Relaxed surfaces of ONa4Au2 (I4/mmm)

Miller indices refer to the conventional cell with roughly a = 4.0 Å, c = 14.8 Å. A slab's termination, or an adsorbate's site, needn't be the most stable one. Unless it was free, the lattice is the bulk crystal's, which may come from another functional.

A (110) slab (8 Au, 16 Na and 4 O atoms), relaxed in r2SCAN:
28
Lattice="5.7054 0 0 -2.8527 7.4237 0 0 0 26.2309" pbc="T T F"
Na 4.912 1.473 7.549
Na -2.059 5.951 7.549
Au 2.867 3.526 8.8
Au -0.014 3.898 8.8
O 0 0 9.059
Na 1.433 1.431 9.964
Na 1.42 5.993 9.964
Na 4.26 1.325 10.38
Na -1.408 6.099 10.38
O 2.853 0 11.733
Au 0 3.604 11.676
Au 2.853 3.82 11.676
Na 1.43 1.384 12.97
Na 1.423 6.039 12.97
Na 4.283 1.384 13.261
Na -1.43 6.039 13.261
O 0 0 14.497
Au 2.852 3.604 14.555
Au 0 3.82 14.555
Na 1.408 1.325 15.851
Na 1.445 6.099 15.851
Na 4.286 1.431 16.267
Na -1.433 5.993 16.267
O 2.853 0 17.172
Au 0.014 3.526 17.431
Au 2.838 3.898 17.431
Na 2.059 1.473 18.681
Na 0.793 5.951 18.681

A (110) slab (8 Au, 16 Na and 4 O atoms), relaxed in r2SCAN with the first 14 atoms held:
28
Lattice="5.7054 0 0 -2.8527 7.4237 0 0 0 24.8045" pbc="T T F"
Na 1.426 1.397 10.263
Na 4.279 1.397 10.263
Na -1.426 6.027 10.263
Na 1.426 6.027 10.263
O 2.853 0 11.689
Au 0 3.612 11.689
Au 2.853 3.811 11.689
Na 1.426 1.397 13.115
Na 4.279 1.397 13.115
Na -1.426 6.027 13.115
Na 1.426 6.027 13.115
O 0 0 14.542
Au 2.853 3.612 14.542
Au 0 3.811 14.542
Na 1.339 1.541 7.364
Na 4.367 1.541 7.364
Na -1.514 5.882 7.364
Na 1.514 5.882 7.364
O 0 0 8.74
Au 2.853 3.621 8.854
Au 0 3.803 8.854
O 2.853 0 15.031
Na 1.389 1.382 15.865
Na 4.317 1.382 15.865
Na -1.464 6.042 15.865
Na 1.464 6.042 15.865
Au 0 3.706 17.311
Au 2.853 3.718 17.311

A (101) slab (8 Au, 16 Na and 4 O atoms), relaxed in r2SCAN:
28
Lattice="4.0344 0 0 -2.0172 7.6929 0 0 0 29.6602" pbc="T T F"
Na 0 1.728 7.342
Au 2.017 3.723 8.096
Na 0 6.202 8.067
O 2.017 7.664 8.955
Na 2.017 1.101 9.326
Au 0 3.673 10.027
Na 2.017 5.825 10.343
Na 0 0.771 11.29
Au 2.017 2.888 11.856
Na 0 5.32 12.436
O 2.017 6.639 12.886
Na 2.017 0.272 13.264
Au 0 2.647 13.884
Na 2.017 4.775 14.423
Na 2.017 7.437 15.237
Au 2.017 1.872 15.776
Na 0 4.247 16.396
O 2.017 5.574 16.774
Na 0 6.892 17.224
Au 0 1.632 17.804
Na 2.017 3.749 18.37
Na 2.017 6.387 19.318
Au 2.017 0.847 19.633
Na 0 3.418 20.334
O 2.017 4.549 20.705
Au 0 0.796 21.565
Na 0 6.01 21.593
Na 2.017 2.791 22.318

A (103) slab (8 Au, 16 Na and 4 O atoms), relaxed in r2SCAN with the first 10 atoms held:
28
Lattice="4.0344 0 0 -2.0172 9.5777 0 0 0 27.1644" pbc="T T F"
Na 2.017 2.122 11.937
Au 0 8.554 11.975
Na 0 5.562 12.139
Na 0 0.848 13.5
Na 2.017 4.288 13.702
Au 2.017 7.434 13.664
O 2.017 1.931 14.383
Au 0 6.005 15.102
Na 0 9.151 15.064
Na 0 3.013 15.266
Na 2.017 5.174 7.392
Na 2.017 9.271 7.359
Au 0 2.759 7.554
O 2.017 7.201 8.254
Na 0 7.868 8.809
Au 2.017 1.385 8.901
Na 0 3.615 10.216
Na 2.017 6.587 10.407
Au 0 0.325 10.532
O 2.017 4.456 11.434
Na 2.017 7.879 16.638
Au 2.017 4.94 16.834
Na 2.017 1.653 16.908
O 0 8.936 17.453
Au 0 3.441 18.096
Na 0 6.669 18.344
Na 0 0.238 18.632
Na 2.017 3.825 20.038

A (211) slab (12 Au, 24 Na and 6 O atoms), relaxed in r2SCAN:
42
Lattice="7.953 0 0 -3.0698 8.4827 0 0 0 25.2292" pbc="T T F"
Na 1.23 0.506 7.052
Na 0.747 4.765 7.407
Au 0.766 7.649 7.792
Na 3.452 6.625 7.998
Na 5.205 3.927 8.319
O 4.854 8.17 8.616
Au 3.433 1.66 8.761
Na -1.541 6.708 9.154
Au 2.422 3.996 9.548
Na 6.083 0.448 9.563
Na 0.768 1.154 10.093
O 5.938 4.804 10.267
Au 1.404 6.401 10.317
Na 5.172 2.79 10.9
Na -0.168 3.717 10.89
Au 3.362 0.282 11.274
Na 4.098 5.43 11.437
O 6.944 1.515 11.787
Na -1.253 6.272 11.856
Au 2.479 2.815 12.21
Na 3.096 7.854 12.345
Na 0.764 0.259 12.884
Au 1.381 5.297 13.019
Na 5.113 1.84 13.373
O 4.869 6.598 13.443
Na -0.238 2.682 13.792
Au 0.498 7.831 13.956
Na 4.028 4.395 14.34
Na -1.312 5.323 14.329
Au 2.456 1.712 14.912
O 5.875 3.308 14.962
Na 3.092 6.959 15.136
Au 1.438 4.116 15.681
Na -2.223 7.665 15.666
Na 5.401 1.404 16.075
Au 0.427 6.452 16.468
O 3.889 8.425 16.614
Na -1.345 4.185 16.91
Na 0.407 1.488 17.232
Au 3.094 0.463 17.437
Na 3.113 3.347 17.822
Na 2.63 7.606 18.177
